Relaxed structures: P42/mnm MnF2(110) on P42/mnm CoF2(110)

1 cell of MnF2(110) on 1 of CoF2(110), with [001] along [001]; the film is strained by −3.4% and −4.2% in the plane and +4.2% along its normal. The learned potential PET-MAD placed the film on the substrate, for up to three pairs of terminations. DFT then relaxed up to 6 Å on each side of the interface, with the rest of the substrate held and the rest of the film rigid, and the same atoms of each slab alone.

The interface (12 Co, 48 F and 12 Mn atoms), relaxed in r2SCAN+rVV10:
72
Lattice="3.1789 0 0 0 6.5501 0 0 0 53.76" pbc="T T F"
F 0.004 6.546 6.742
Co 1.594 0.004 7.862
F 1.594 2.069 7.888
F 1.592 4.491 7.909
Co 0.004 3.278 8.105
F 0.001 0.012 9.3
F 0.001 3.269 10.062
Co 3.178 0 11.286
F 1.588 1.29 11.336
F 1.589 5.258 11.33
Co 1.591 3.274 11.369
F 0 3.275 12.624
F 0 0 13.325
Co 1.589 0 14.612
F 1.589 1.988 14.612
Co 0 3.275 14.612
F 1.589 4.562 14.612
F 0 0 15.899
F 0 3.275 16.6
Co 0 0 17.887
F 1.589 1.287 17.887
Co 1.589 3.275 17.887
F 1.589 5.263 17.887
F 0 3.275 19.174
F 0 0 19.875
Co 1.589 0 21.167
F 1.589 1.99 21.165
Co 3.179 3.275 21.165
F 1.589 4.56 21.164
F 0 6.548 22.459
F 3.178 3.274 23.158
Co 1.588 3.273 24.444
F 1.589 1.282 24.461
F 1.589 5.264 24.461
Co 0 6.548 24.457
F 3.178 3.272 25.736
F 0 6.547 26.458
F 1.589 1.982 27.85
Mn 3.178 3.271 27.826
F 1.589 4.561 27.848
Mn 1.589 6.546 27.86
F 0 6.548 29.263
F 3.177 3.27 29.927
Mn 1.587 3.271 31.326
F 1.587 1.282 31.365
F 1.587 5.261 31.367
Mn 3.177 6.546 31.373
F 3.177 3.271 32.721
F 3.177 6.546 33.489
F 1.587 1.987 34.886
Mn 3.177 3.271 34.886
F 1.587 4.556 34.886
Mn 1.587 6.546 34.886
F 3.177 6.546 36.282
F 3.177 3.271 37.051
F 1.587 1.281 38.447
Mn 1.587 3.271 38.447
F 1.587 5.262 38.447
Mn 3.177 6.546 38.447
F 3.177 3.271 39.844
F 3.177 6.546 40.612
F 1.587 1.987 42.009
Mn 3.177 3.271 42.009
F 1.587 4.556 42.009
Mn 1.587 6.546 42.009
F 3.177 6.546 43.406
F 3.177 3.271 44.174
F 1.587 1.281 45.571
Mn 1.587 3.271 45.571
F 1.587 5.262 45.571
Mn 3.177 6.546 45.571
F 3.177 3.271 46.967

The strained slab of P42/mnm MnF2(110) alone (24 F and 12 Mn atoms), relaxed in r2SCAN+rVV10:
36
Lattice="3.1789 0 0 0 6.5501 0 0 0 34.56" pbc="T T F"
F 3.176 6.545 7.078
F 1.588 2.037 8.343
F 1.588 4.505 8.343
Mn 1.587 6.546 8.304
Mn 3.177 3.271 8.54
F 3.176 6.546 9.829
F 3.176 3.271 10.573
Mn 3.176 6.545 11.927
F 1.587 1.285 11.974
Mn 1.587 3.27 11.987
F 1.587 5.255 11.973
F 3.176 3.271 13.334
F 3.176 6.546 14.102
F 1.587 1.987 15.499
Mn 3.176 3.271 15.499
F 1.587 4.555 15.499
Mn 1.587 6.546 15.499
F 3.176 6.546 16.896
F 3.176 3.271 17.664
F 1.587 1.28 19.061
Mn 1.587 3.271 19.061
F 1.587 5.262 19.061
Mn 3.176 6.546 19.061
F 3.176 3.271 20.458
F 3.176 6.546 21.226
F 1.587 1.987 22.623
Mn 3.176 3.271 22.623
F 1.587 4.555 22.623
Mn 1.587 6.546 22.623
F 3.176 6.546 24.019
F 3.176 3.271 24.788
F 1.587 1.28 26.184
Mn 1.587 3.271 26.184
F 1.587 5.262 26.184
Mn 3.176 6.546 26.184
F 3.176 3.271 27.581
